Relaxed point defects in GaAlCu2O4 (C2/c)

Each is one defect in a periodic cell, named by the atoms that it adds and removes. Nearby atoms may have rearranged, and its site needn't be the most stable one. Unless it was free, the lattice is the bulk crystal's, which may come from another functional.

O in place of one Al atom (Al11Cu24Ga12O49, charge -4, atomic moments summing to 1 μB), loosely relaxed in r2SCAN:
96
Lattice="2.8558 0 -9.6427 5.923 8.7288 0.0085 5.923 -8.7288 0.0085" pbc="T T T"
O 11.946 1.02 -9.257
O 9.593 -6.766 -9.08
O 9.724 -3.488 -8.961
O 3.782 -0.899 -8.982
O 9.581 -0.644 -8.962
O 9.611 5.109 -9.002
O 9.549 2.2 -8.871
Ga 7.95 -7.668 -8.587
Cu 5.449 -3.591 -8.421
Cu 11.434 -3.476 -8.402
Ga 8.453 -2.207 -8.409
Cu 11.403 -0.761 -8.4
Cu 5.494 -0.702 -8.391
Al 8.429 0.733 -8.411
Cu 5.361 2.079 -8.425
Ga 8.376 3.673 -8.436
Al 8.499 6.578 -8.435
Cu 11.311 2.409 -8.156
O 13.259 -0.786 -7.914
O 7.19 2.163 -7.922
O 7.288 5.175 -7.857
O 7.135 -3.411 -7.831
O 7.258 -0.599 -7.83
O 7.115 -6.328 -7.581
O 8.914 0.73 -6.553
O 8.962 6.494 -6.562
O 8.935 -2.065 -6.462
O 2.982 0.836 -6.474
O 8.914 3.701 -6.498
O 8.97 -5.071 -6.259
Ga 7.758 -3.659 -6.071
Ga 7.796 8.058 -6.05
Al 7.812 -6.44 -5.966
Cu 4.803 -2.158 -6.023
Cu 10.743 -2.109 -6.044
Al 7.735 -0.699 -6.006
Cu 4.763 0.775 -6.035
Cu 10.703 0.751 -6.007
Ga 7.723 2.194 -6.017
Cu 4.795 3.713 -5.959
Cu 10.706 3.664 -5.963
Al 7.767 5.14 -6.018
O 6.563 -2.078 -5.467
O 12.478 0.769 -5.475
O 6.586 3.724 -5.524
O 6.595 6.514 -5.471
O 6.532 -5.065 -5.358
O 6.54 0.713 -5.446
O 8.202 -0.631 -4.154
O 8.22 5.146 -4.161
O 8.197 -6.488 -4.1
O 2.305 -0.79 -4.115
O 8.204 2.153 -4.091
O 8.203 -3.635 -4.034
Ga 7.018 -7.988 -3.612
Al 7.022 -5.067 -3.57
Cu 4.072 -3.63 -3.598
Cu 9.987 -3.616 -3.578
Ga 7.029 -2.166 -3.571
Cu 4.068 -0.732 -3.588
Cu 9.989 -0.696 -3.611
Al 6.997 0.729 -3.608
Cu 4.051 2.214 -3.614
Cu 10.002 2.186 -3.58
Ga 7.031 3.661 -3.604
Al 7.033 6.547 -3.629
O 5.866 -6.496 -3.09
O 5.847 -3.647 -3.077
O 11.787 -0.81 -3.136
O 5.838 2.163 -3.119
O 5.851 5.145 -3.063
O 5.829 -0.657 -3.041
O 7.46 0.693 -1.799
O 1.635 0.757 -1.764
O 7.5 6.469 -1.784
O 7.503 -5.139 -1.743
O 7.49 -2.087 -1.677
O 7.482 3.696 -1.68
Cu 9.324 0.671 -1.465
Al 6.309 -6.525 -1.181
Cu 3.344 -2.198 -1.237
Cu 9.271 -2.168 -1.165
Al 6.309 -0.713 -1.167
Cu 3.379 0.752 -1.209
Ga 6.341 2.178 -1.171
Cu 3.34 3.64 -1.242
Cu 9.287 3.667 -1.243
Al 6.296 5.114 -1.2
Ga 6.392 8.002 -1.169
Ga 6.259 -3.7 -1.079
O 5.108 -5.176 -0.864
O 11.112 0.711 -0.944
O 5.102 -2.095 -0.72
O 5.111 3.694 -0.735
O 5.131 6.487 -0.655
O 5.135 0.715 -0.633

Cu in place of one O atom (Al12Cu25Ga12O47, charge +1), loosely relaxed in r2SCAN:
96
Lattice="2.8558 0 -9.6427 5.923 8.7288 0.0085 5.923 -8.7288 0.0085" pbc="T T T"
O 9.596 -6.453 -9
O 3.68 -0.778 -8.954
O 9.615 -0.665 -8.982
O 9.602 5.135 -9.009
O 9.59 -3.672 -8.916
O 9.597 2.142 -8.93
Cu 5.503 2.236 -8.605
Ga 8.361 -8.025 -8.498
Al 8.386 -5.065 -8.465
Cu 5.45 -3.635 -8.471
Cu 11.379 -3.614 -8.42
Ga 8.42 -2.144 -8.427
Cu 5.447 -0.701 -8.373
Cu 11.39 -0.715 -8.406
Al 8.426 0.723 -8.427
Cu 11.376 2.178 -8.417
Ga 8.418 3.652 -8.437
Al 8.424 6.521 -8.45
O 7.229 2.136 -7.958
O 7.237 -6.499 -7.859
O 7.228 -3.671 -7.933
O 13.192 -0.77 -7.906
O 7.239 -0.669 -7.859
O 7.227 5.147 -7.891
Cu 3.909 1.653 -6.817
O 8.871 -5.137 -6.592
O 8.904 0.698 -6.58
O 8.927 6.438 -6.614
O 8.914 -2.119 -6.503
O 8.854 3.677 -6.514
Cu 4.775 -2.342 -6.095
Cu 10.704 0.706 -6.078
Al 7.535 -6.43 -5.999
Ga 7.705 -3.593 -6.015
Cu 10.72 -2.122 -6.013
Al 7.734 -0.688 -6.01
Ga 7.657 2.168 -6.026
Cu 10.618 3.661 -5.982
Cu 4.724 3.818 -5.999
Al 7.692 5.119 -6.032
Ga 7.934 8.041 -6.002
Cu 4.697 0.018 -5.635
O 12.521 0.778 -5.567
O 6.469 -5.065 -5.452
O 6.529 -2.119 -5.528
O 6.505 3.717 -5.533
O 6.579 6.554 -5.481
O 6.537 0.655 -5.44
O 8.146 -6.464 -4.2
O 8.186 -0.684 -4.152
O 8.173 5.147 -4.175
O 8.175 -3.678 -4.103
O 8.171 2.147 -4.106
O 2.272 -0.765 -4.046
Cu 4.029 2.165 -3.732
Ga 6.998 -7.981 -3.615
Al 6.979 -5.071 -3.595
Cu 4.018 -3.631 -3.628
Cu 9.957 -3.619 -3.594
Ga 6.999 -2.157 -3.597
Cu 9.958 -0.711 -3.625
Al 7.001 0.727 -3.609
Cu 9.953 2.197 -3.605
Ga 6.991 3.653 -3.613
Al 6.99 6.542 -3.63
Cu 4.012 -0.758 -3.433
O 5.807 -6.485 -3.073
O 5.801 -3.663 -3.117
O 11.739 -0.756 -3.128
O 5.792 2.134 -3.141
O 5.806 5.155 -3.068
O 5.815 -0.677 -3.032
O 7.447 -5.126 -1.759
O 7.452 0.697 -1.759
O 7.462 6.498 -1.767
O 7.464 -2.123 -1.676
O 1.535 0.801 -1.695
O 7.447 3.691 -1.696
Al 6.261 -6.517 -1.227
Ga 6.271 -3.625 -1.2
Cu 3.308 -2.189 -1.212
Cu 9.243 -2.17 -1.168
Al 6.289 -0.699 -1.185
Cu 3.314 0.729 -1.172
Cu 9.225 0.75 -1.234
Ga 6.254 2.183 -1.212
Cu 9.226 3.642 -1.184
Cu 3.302 3.66 -1.239
Al 6.272 5.111 -1.214
Ga 6.291 7.99 -1.221
O 5.08 -5.129 -0.652
O 5.092 -2.119 -0.703
O 11.01 0.793 -0.727
O 5.079 3.697 -0.723
O 5.095 6.511 -0.652
O 5.09 0.682 -0.637

Cu in place of one O atom (Al12Cu25Ga12O47, charge -1), loosely relaxed in r2SCAN:
96
Lattice="2.8558 0 -9.6427 5.923 8.7288 0.0085 5.923 -8.7288 0.0085" pbc="T T T"
O 9.588 -6.404 -9.022
O 3.67 -0.801 -8.953
O 9.58 -0.661 -9.002
O 9.537 2.156 -8.959
O 9.575 5.131 -9.013
O 9.569 -3.651 -8.924
Al 8.378 -5.066 -8.466
Cu 5.426 -3.633 -8.457
Cu 11.296 2.292 -8.46
Al 8.388 6.535 -8.456
Ga 8.26 -8.007 -8.415
Cu 11.354 -3.612 -8.418
Ga 8.39 -2.135 -8.437
Cu 11.345 -0.781 -8.427
Al 8.4 0.732 -8.439
Cu 5.41 2.177 -8.426
Ga 8.368 3.658 -8.449
Cu 5.393 -0.631 -8.25
O 13.115 -0.838 -7.965
O 7.115 -6.381 -7.915
O 7.219 -3.641 -7.939
O 7.209 2.131 -7.943
O 7.205 5.135 -7.899
O 7.238 -0.653 -7.845
Cu 3.742 1.333 -6.651
O 8.849 -5.14 -6.61
O 8.953 0.704 -6.62
O 8.9 6.451 -6.627
O 8.924 -2.117 -6.514
O 8.854 3.704 -6.528
Al 7.497 -6.453 -6.064
Cu 4.781 -2.321 -6.129
Cu 10.724 0.678 -6.099
Cu 4.723 3.598 -6.055
Ga 7.727 -3.605 -6.018
Cu 10.724 -2.141 -6.018
Al 7.801 -0.684 -6.002
Ga 2.279 -0.528 -6.034
Ga 7.72 2.188 -6.017
Cu 10.623 3.713 -6.005
Al 7.66 5.152 -6.034
O 6.469 -5.058 -5.456
O 6.558 -2.111 -5.528
Cu 4.937 -0.026 -5.479
O 12.481 0.784 -5.548
O 6.514 3.695 -5.536
O 6.544 6.511 -5.459
O 6.735 0.682 -5.401
O 8.136 -6.468 -4.224
O 8.179 5.152 -4.178
O 8.183 -3.684 -4.103
O 2.249 -0.766 -4.057
O 8.236 -0.716 -4.119
O 8.225 2.189 -4.067
Cu 4.08 2.039 -3.923
Al 6.982 6.556 -3.656
Ga 6.996 -7.98 -3.634
Al 6.999 -5.085 -3.608
Cu 4.027 -3.615 -3.642
Cu 9.963 -3.626 -3.594
Ga 7.011 -2.162 -3.601
Cu 9.987 -0.752 -3.593
Al 7.078 0.738 -3.59
Cu 9.983 2.239 -3.564
Ga 6.991 3.667 -3.623
Cu 4.006 -0.738 -3.417
O 5.827 2.127 -3.157
O 5.825 -6.477 -3.052
O 5.812 -3.661 -3.128
O 11.748 -0.75 -3.098
O 5.808 5.155 -3.066
O 5.847 -0.674 -3.037
O 7.45 -5.112 -1.769
O 7.458 6.5 -1.776
O 7.46 -2.126 -1.672
O 7.467 0.7 -1.743
O 1.535 0.808 -1.697
O 7.436 3.698 -1.693
Cu 3.306 -2.171 -1.251
Al 6.279 -6.512 -1.2
Ga 6.265 -3.625 -1.204
Cu 9.24 -2.179 -1.171
Al 6.286 -0.697 -1.197
Cu 3.31 0.727 -1.19
Cu 9.24 0.753 -1.213
Ga 6.228 2.188 -1.239
Cu 3.293 3.673 -1.242
Cu 9.216 3.662 -1.183
Al 6.269 5.122 -1.22
Ga 6.304 8.005 -1.191
O 5.074 -5.108 -0.668
O 5.081 -2.112 -0.721
O 5.08 0.681 -0.656
O 11.017 0.806 -0.695
O 5.064 3.705 -0.743
O 5.094 6.506 -0.671

Cu in place of one O atom (Al12Cu25Ga12O47, charge -3), loosely relaxed in r2SCAN:
96
Lattice="2.8558 0 -9.6427 5.923 8.7288 0.0085 5.923 -8.7288 0.0085" pbc="T T T"
O 9.562 -6.314 -9.146
O 3.674 -0.843 -8.976
O 9.575 -0.653 -9.008
O 9.573 2.15 -8.967
O 9.55 5.121 -9.018
O 9.546 -3.622 -8.945
Al 8.377 -5.064 -8.487
Cu 5.403 -3.618 -8.488
Cu 11.36 -0.745 -8.489
Cu 11.334 2.26 -8.467
Al 8.341 6.558 -8.452
Ga 8.362 -8.002 -8.362
Cu 11.327 -3.643 -8.418
Ga 8.368 -2.124 -8.448
Al 8.408 0.743 -8.438
Cu 5.385 2.195 -8.385
Ga 8.38 3.663 -8.436
Cu 5.355 -0.48 -8.164
O 13.114 -0.795 -8.084
O 7.189 -3.62 -7.98
O 7.263 2.15 -7.964
O 7.147 -6.387 -7.92
O 7.176 5.126 -7.902
O 7.248 -0.635 -7.847
Cu 3.954 1.283 -6.673
O 8.88 6.393 -6.651
O 8.808 -5.056 -6.626
O 8.951 0.709 -6.613
O 8.915 -2.105 -6.531
O 8.854 3.697 -6.514
Cu 4.787 -2.409 -6.163
Al 7.582 -6.48 -6.079
Cu 10.718 0.75 -6.08
Cu 4.73 3.536 -6.129
Ga 7.706 -3.606 -6.043
Cu 10.698 -2.177 -6.013
Al 7.808 -0.681 -6.014
Ga 7.688 2.187 -6.034
Cu 10.631 3.68 -6.003
Al 7.632 5.156 -6.032
Ga 2.729 -0.538 -5.842
O 6.482 -5.068 -5.462
O 6.565 -2.11 -5.538
O 12.444 0.865 -5.526
O 6.524 3.681 -5.522
Cu 4.995 -0.152 -5.379
O 6.739 0.67 -5.379
O 6.475 6.424 -5.411
O 8.164 -6.464 -4.218
O 8.17 5.146 -4.164
O 8.176 -3.672 -4.113
O 8.231 -0.721 -4.122
O 8.218 2.182 -4.062
O 2.2 -0.8 -3.943
Cu 4.076 2.073 -3.865
Ga 6.965 -7.991 -3.673
Cu 4.02 -3.598 -3.653
Al 7.003 -5.084 -3.635
Cu 9.953 -3.647 -3.604
Ga 7.01 -2.164 -3.606
Cu 9.966 -0.765 -3.571
Al 7.09 0.736 -3.578
Cu 9.983 2.242 -3.593
Ga 6.985 3.662 -3.626
Al 6.941 6.539 -3.647
Cu 3.979 -0.755 -3.297
O 5.82 -6.461 -3.071
O 5.806 -3.649 -3.149
O 11.715 -0.762 -3.083
O 5.827 2.114 -3.148
O 5.864 -0.665 -3.02
O 5.788 5.128 -3.05
O 7.442 -5.086 -1.807
O 7.427 6.474 -1.758
O 7.448 -2.123 -1.674
O 7.474 0.702 -1.735
O 1.521 0.817 -1.722
O 7.416 3.69 -1.694
Cu 3.281 -2.19 -1.253
Al 6.256 -6.5 -1.235
Ga 6.249 -3.621 -1.22
Cu 9.226 -2.184 -1.171
Al 6.282 -0.692 -1.193
Cu 9.246 0.743 -1.184
Cu 3.29 0.766 -1.178
Ga 6.227 2.187 -1.228
Cu 3.273 3.654 -1.22
Cu 9.193 3.689 -1.204
Al 6.242 5.113 -1.213
Ga 6.294 8.012 -1.187
O 5.035 -5.067 -0.712
O 5.065 -2.094 -0.735
O 5.077 0.689 -0.658
O 11.026 0.809 -0.707
O 5.056 3.69 -0.736
O 5.075 6.485 -0.683

Cu in place of one O atom (Al12Cu25Ga12O47, charge -2, atomic moments summing to 0.8 μB), loosely relaxed in r2SCAN:
96
Lattice="2.8558 0 -9.6427 5.923 8.7288 0.0085 5.923 -8.7288 0.0085" pbc="T T T"
O 9.587 -6.346 -9.1
O 3.673 -0.825 -8.961
O 9.565 -0.656 -9.004
O 9.557 2.153 -8.957
O 9.557 5.129 -9.011
O 9.551 -3.631 -8.937
Al 8.381 -5.067 -8.478
Cu 5.41 -3.622 -8.472
Cu 11.341 -0.76 -8.473
Cu 11.318 2.273 -8.455
Al 8.345 6.55 -8.453
Ga 8.288 -8.021 -8.371
Cu 11.333 -3.622 -8.418
Ga 8.369 -2.13 -8.445
Al 8.401 0.74 -8.437
Cu 5.414 2.221 -8.441
Ga 8.376 3.664 -8.438
Cu 5.387 -0.588 -8.25
O 13.098 -0.82 -8.078
O 7.199 -3.631 -7.963
O 7.237 2.142 -7.952
O 7.139 -6.388 -7.917
O 7.183 5.126 -7.899
O 7.233 -0.639 -7.845
Cu 3.915 1.334 -6.722
O 8.825 -5.084 -6.614
O 8.949 0.706 -6.612
O 8.874 6.425 -6.638
O 8.908 -2.107 -6.529
O 8.852 3.705 -6.518
Al 7.553 -6.468 -6.072
Cu 4.784 -2.376 -6.148
Cu 10.726 0.717 -6.097
Cu 4.726 3.586 -6.092
Ga 7.711 -3.608 -6.03
Cu 10.692 -2.173 -6.014
Al 7.802 -0.683 -6.008
Ga 7.707 2.189 -6.023
Cu 10.628 3.69 -6.003
Al 7.628 5.159 -6.03
Ga 2.741 -0.512 -5.873
O 6.478 -5.066 -5.458
O 6.562 -2.112 -5.531
O 12.461 0.845 -5.538
O 6.519 3.673 -5.525
Cu 4.987 -0.077 -5.409
O 6.728 0.678 -5.39
O 6.464 6.416 -5.414
O 8.161 -6.47 -4.222
O 8.172 5.146 -4.168
O 8.178 -3.676 -4.105
O 8.226 -0.716 -4.122
O 8.22 2.18 -4.064
O 2.214 -0.791 -4
Cu 4.067 2.087 -3.834
Ga 6.962 -7.993 -3.673
Al 6.946 6.543 -3.658
Al 7.001 -5.086 -3.625
Cu 4.02 -3.613 -3.65
Cu 9.956 -3.641 -3.595
Ga 7.007 -2.166 -3.601
Cu 9.969 -0.759 -3.582
Al 7.085 0.737 -3.578
Cu 9.982 2.239 -3.581
Ga 6.988 3.664 -3.621
Cu 3.987 -0.754 -3.338
O 5.822 -6.468 -3.065
O 5.805 -3.657 -3.141
O 11.721 -0.76 -3.091
O 5.826 2.119 -3.147
O 5.855 -0.668 -3.025
O 5.795 5.13 -3.047
O 7.445 -5.097 -1.795
O 7.437 6.486 -1.769
O 7.451 -2.124 -1.672
O 7.469 0.701 -1.734
O 1.526 0.809 -1.722
O 7.429 3.692 -1.689
Cu 3.287 -2.179 -1.252
Al 6.269 -6.51 -1.221
Ga 6.254 -3.622 -1.214
Cu 9.233 -2.182 -1.174
Al 6.278 -0.695 -1.193
Cu 9.244 0.745 -1.194
Cu 3.296 0.753 -1.193
Ga 6.231 2.189 -1.226
Cu 3.284 3.664 -1.237
Cu 9.206 3.672 -1.19
Al 6.255 5.115 -1.213
Ga 6.296 8.009 -1.191
O 5.056 -5.088 -0.692
O 5.066 -2.102 -0.73
O 5.075 0.69 -0.656
O 11.024 0.808 -0.697
O 5.059 3.694 -0.733
O 5.086 6.492 -0.683

Cu in place of one Ga atom (Al12Cu25Ga11O48, charge -2), relaxed in r2SCAN:
96
Lattice="2.8558 0 -9.6427 5.923 8.7288 0.0085 5.923 -8.7288 0.0085" pbc="T T T"
O 9.669 -6.358 -9.059
O 3.744 -0.931 -8.978
O 9.597 -0.672 -8.996
O 9.596 5.089 -8.996
O 9.597 -3.65 -8.92
O 9.601 2.116 -8.922
Cu 5.457 -3.64 -8.461
Cu 5.468 2.231 -8.498
Cu 8.437 -7.99 -8.427
Al 8.421 -5.139 -8.432
Cu 11.386 -3.636 -8.405
Ga 8.421 -2.169 -8.432
Cu 5.475 -0.802 -8.438
Cu 11.368 -0.799 -8.426
Al 8.421 0.708 -8.431
Cu 11.376 2.229 -8.369
Ga 8.421 3.634 -8.432
Al 8.421 6.537 -8.432
O 7.246 -3.651 -7.943
O 13.099 -0.928 -7.888
O 7.245 -0.673 -7.868
O 7.241 2.116 -7.941
O 7.245 5.089 -7.868
O 7.177 -6.363 -7.808
O 8.905 -5.119 -6.57
O 8.894 0.676 -6.577
O 8.904 6.465 -6.571
O 8.897 -2.12 -6.499
O 8.896 3.668 -6.498
O 2.972 0.783 -6.354
Cu 4.751 -2.192 -6.055
Cu 4.752 3.632 -6.052
Ga 7.724 8.008 -6.064
Al 7.716 -6.543 -6.043
Ga 7.713 -3.651 -6.028
Cu 10.687 -2.182 -6
Al 7.712 -0.712 -6.021
Cu 10.669 0.725 -6.036
Ga 7.711 2.167 -6.021
Cu 10.683 3.632 -5.994
Al 7.712 5.104 -6.025
Cu 4.737 0.725 -5.934
O 6.532 -2.123 -5.532
O 6.536 0.677 -5.459
O 12.436 0.78 -5.513
O 6.531 3.675 -5.531
O 6.53 -5.114 -5.442
O 6.533 6.476 -5.448
O 8.164 -6.477 -4.153
O 8.177 -0.676 -4.166
O 8.176 5.124 -4.167
O 8.179 -3.667 -4.097
O 2.246 -0.793 -4.101
O 8.179 2.127 -4.094
Ga 6.994 -7.993 -3.609
Al 6.994 -5.099 -3.612
Cu 4.028 -3.632 -3.637
Cu 9.959 -3.63 -3.585
Ga 6.993 -2.17 -3.609
Cu 4.03 -0.718 -3.604
Cu 9.958 -0.718 -3.617
Al 6.994 0.713 -3.611
Cu 4.022 2.18 -3.647
Cu 9.966 2.183 -3.576
Ga 6.994 3.643 -3.61
Al 6.994 6.535 -3.611
O 5.823 -6.477 -3.068
O 5.807 -3.668 -3.124
O 11.741 -0.793 -3.121
O 5.81 -0.675 -3.055
O 5.808 2.126 -3.127
O 5.811 5.124 -3.055
O 7.454 -5.113 -1.781
O 7.449 0.677 -1.761
O 7.452 6.476 -1.773
O 7.456 -2.123 -1.688
O 1.552 0.78 -1.707
O 7.457 3.675 -1.691
Cu 9.248 0.726 -1.282
Al 6.27 -6.545 -1.178
Ga 6.273 -3.649 -1.191
Cu 3.298 -2.181 -1.221
Cu 9.236 -2.191 -1.166
Al 6.273 -0.714 -1.2
Cu 3.318 0.723 -1.184
Ga 6.275 2.169 -1.199
Cu 3.301 3.632 -1.229
Cu 9.236 3.632 -1.17
Al 6.275 5.103 -1.197
Ga 6.26 8.009 -1.159
O 11.014 0.783 -0.863
O 5.082 -5.119 -0.652
O 5.088 -2.12 -0.722
O 5.088 3.668 -0.724
O 5.084 6.463 -0.65
O 5.094 0.676 -0.643

Cu in place of one Ga atom (Al12Cu25Ga11O48, charge -1, atomic moments summing to 1 μB), loosely relaxed in r2SCAN:
96
Lattice="2.8558 0 -9.6427 5.923 8.7288 0.0085 5.923 -8.7288 0.0085" pbc="T T T"
O 9.663 -6.4 -9.047
O 9.593 -0.678 -8.993
O 9.599 5.129 -8.989
O 9.602 -3.659 -8.923
O 3.67 -0.814 -8.938
O 9.616 2.123 -8.914
Cu 5.457 -3.637 -8.461
Cu 5.472 2.217 -8.482
Cu 8.423 -7.994 -8.424
Al 8.442 -5.13 -8.44
Cu 11.386 -3.637 -8.405
Ga 8.415 -2.174 -8.434
Cu 11.364 -0.772 -8.437
Cu 5.441 -0.737 -8.418
Al 8.421 0.71 -8.431
Cu 11.408 2.184 -8.395
Ga 8.428 3.641 -8.43
Al 8.402 6.541 -8.423
O 7.249 -6.471 -7.856
O 7.243 -3.685 -7.948
O 13.101 -0.887 -7.886
O 7.228 -0.678 -7.876
O 7.246 2.125 -7.943
O 7.241 5.103 -7.867
O 8.899 -5.134 -6.578
O 8.889 0.674 -6.58
O 8.899 6.473 -6.571
O 8.89 -2.127 -6.508
O 8.896 3.674 -6.501
O 2.972 0.766 -6.398
Al 7.726 -6.552 -6.03
Ga 7.714 -3.655 -6.028
Cu 4.747 -2.195 -6.048
Cu 10.675 -2.191 -5.994
Al 7.706 -0.715 -6.025
Cu 4.742 0.723 -5.954
Cu 10.664 0.72 -6.035
Ga 7.709 2.168 -6.02
Cu 4.748 3.63 -6.049
Cu 10.681 3.625 -5.996
Al 7.709 5.103 -6.019
Ga 7.711 7.994 -6.037
O 6.533 -5.138 -5.464
O 6.53 -2.133 -5.537
O 6.531 0.676 -5.459
O 12.437 0.778 -5.517
O 6.529 3.678 -5.529
O 6.524 6.479 -5.448
O 8.174 -6.489 -4.157
O 8.173 -0.678 -4.171
O 8.175 5.131 -4.163
O 8.179 -3.677 -4.101
O 2.25 -0.789 -4.097
O 8.178 2.129 -4.094
Ga 6.994 -7.993 -3.61
Al 6.996 -5.104 -3.617
Cu 4.029 -3.634 -3.638
Cu 9.959 -3.632 -3.586
Ga 6.994 -2.173 -3.612
Cu 4.032 -0.723 -3.594
Cu 9.952 -0.724 -3.629
Al 6.994 0.712 -3.61
Cu 4.027 2.185 -3.636
Cu 9.964 2.185 -3.585
Ga 6.993 3.645 -3.607
Al 6.992 6.534 -3.606
O 5.819 -6.485 -3.067
O 5.81 -3.679 -3.129
O 11.733 -0.786 -3.125
O 5.812 -0.678 -3.054
O 5.812 2.129 -3.121
O 5.811 5.131 -3.05
O 7.463 -5.121 -1.778
O 7.455 0.677 -1.76
O 7.45 6.497 -1.756
O 7.458 -2.126 -1.69
O 1.551 0.778 -1.705
O 7.459 3.685 -1.684
Cu 9.245 0.722 -1.264
Al 6.279 -6.536 -1.192
Ga 6.278 -3.648 -1.2
Cu 3.302 -2.179 -1.223
Cu 9.239 -2.19 -1.172
Al 6.275 -0.714 -1.201
Cu 3.323 0.726 -1.186
Ga 6.282 2.171 -1.196
Cu 3.312 3.636 -1.231
Cu 9.241 3.635 -1.176
Al 6.273 5.109 -1.196
Ga 6.253 8.013 -1.186
O 11.014 0.791 -0.818
O 5.089 -5.124 -0.652
O 5.088 -2.126 -0.719
O 5.096 3.677 -0.714
O 5.098 0.679 -0.641
O 5.089 6.483 -0.642

Cu in place of one Al atom (Al11Cu25Ga12O48, charge -2), relaxed in r2SCAN:
96
Lattice="2.8558 0 -9.6427 5.923 8.7288 0.0085 5.923 -8.7288 0.0085" pbc="T T T"
O 9.697 -6.686 -9.092
O 9.694 -3.499 -8.997
O 9.597 -0.636 -8.996
O 9.588 5.13 -8.999
O 3.674 -0.814 -8.928
O 9.595 2.144 -8.923
Cu 5.485 2.095 -8.506
Ga 8.423 -7.963 -8.431
Cu 8.415 -5.109 -8.431
Cu 5.422 -3.538 -8.42
Cu 11.418 -3.54 -8.438
Ga 8.421 -2.177 -8.429
Cu 5.463 -0.727 -8.411
Cu 11.38 -0.727 -8.449
Al 8.421 0.722 -8.429
Cu 11.358 2.093 -8.352
Ga 8.421 3.647 -8.43
Al 8.421 6.527 -8.429
O 7.144 -3.494 -7.86
O 13.169 -0.813 -7.93
O 7.246 -0.635 -7.863
O 7.247 2.144 -7.935
O 7.254 5.129 -7.86
O 7.147 -6.686 -7.769
O 8.898 0.694 -6.57
O 8.899 6.484 -6.571
O 8.904 -2.102 -6.487
O 2.982 0.751 -6.495
O 8.898 3.687 -6.502
O 8.893 -5.148 -6.362
Al 7.713 -6.535 -6.014
Ga 7.719 -3.659 -6.033
Cu 4.759 -2.181 -6.049
Cu 10.681 -2.182 -5.993
Al 7.713 -0.709 -6.02
Cu 4.757 0.724 -5.997
Cu 10.677 0.714 -6.031
Ga 7.716 2.174 -6.018
Cu 4.734 3.635 -5.954
Cu 10.676 3.629 -5.986
Al 7.717 5.104 -6.016
Ga 7.715 7.986 -6.025
O 6.531 -2.101 -5.505
O 6.533 0.692 -5.457
O 12.452 0.734 -5.488
O 6.541 3.687 -5.531
O 6.533 6.483 -5.459
O 6.511 -5.149 -5.442
O 8.179 -0.658 -4.163
O 8.177 5.133 -4.163
O 8.165 -6.527 -4.139
O 8.167 -3.672 -4.077
O 2.258 -0.807 -4.102
O 8.177 2.137 -4.091
Ga 6.993 -8.01 -3.608
Al 6.994 -5.11 -3.609
Cu 4.034 -3.639 -3.627
Cu 9.953 -3.64 -3.59
Ga 6.994 -2.169 -3.608
Cu 4.036 -0.727 -3.591
Cu 9.951 -0.728 -3.626
Al 6.994 0.717 -3.609
Cu 4.024 2.184 -3.641
Cu 9.963 2.186 -3.576
Ga 6.993 3.646 -3.608
Al 6.994 6.525 -3.609
O 5.823 -6.526 -3.078
O 5.819 -3.672 -3.141
O 11.728 -0.808 -3.113
O 5.809 -0.657 -3.053
O 5.81 2.136 -3.124
O 5.81 5.133 -3.053
O 7.475 -5.149 -1.776
O 7.451 0.693 -1.76
O 7.451 6.484 -1.758
O 7.456 -2.101 -1.711
O 1.537 0.734 -1.731
O 7.447 3.687 -1.686
Cu 9.253 3.634 -1.264
Al 6.274 -6.538 -1.203
Ga 6.267 -3.66 -1.184
Cu 3.304 -2.179 -1.223
Cu 9.228 -2.182 -1.166
Al 6.273 -0.71 -1.197
Cu 3.311 0.714 -1.187
Cu 9.226 0.725 -1.22
Ga 6.271 2.176 -1.197
Cu 3.309 3.629 -1.231
Al 6.269 5.102 -1.2
Ga 6.271 7.989 -1.191
O 5.095 -5.151 -0.858
O 5.082 -2.103 -0.729
O 11.001 0.752 -0.723
O 5.087 3.687 -0.715
O 5.09 0.694 -0.646
O 5.088 6.484 -0.645
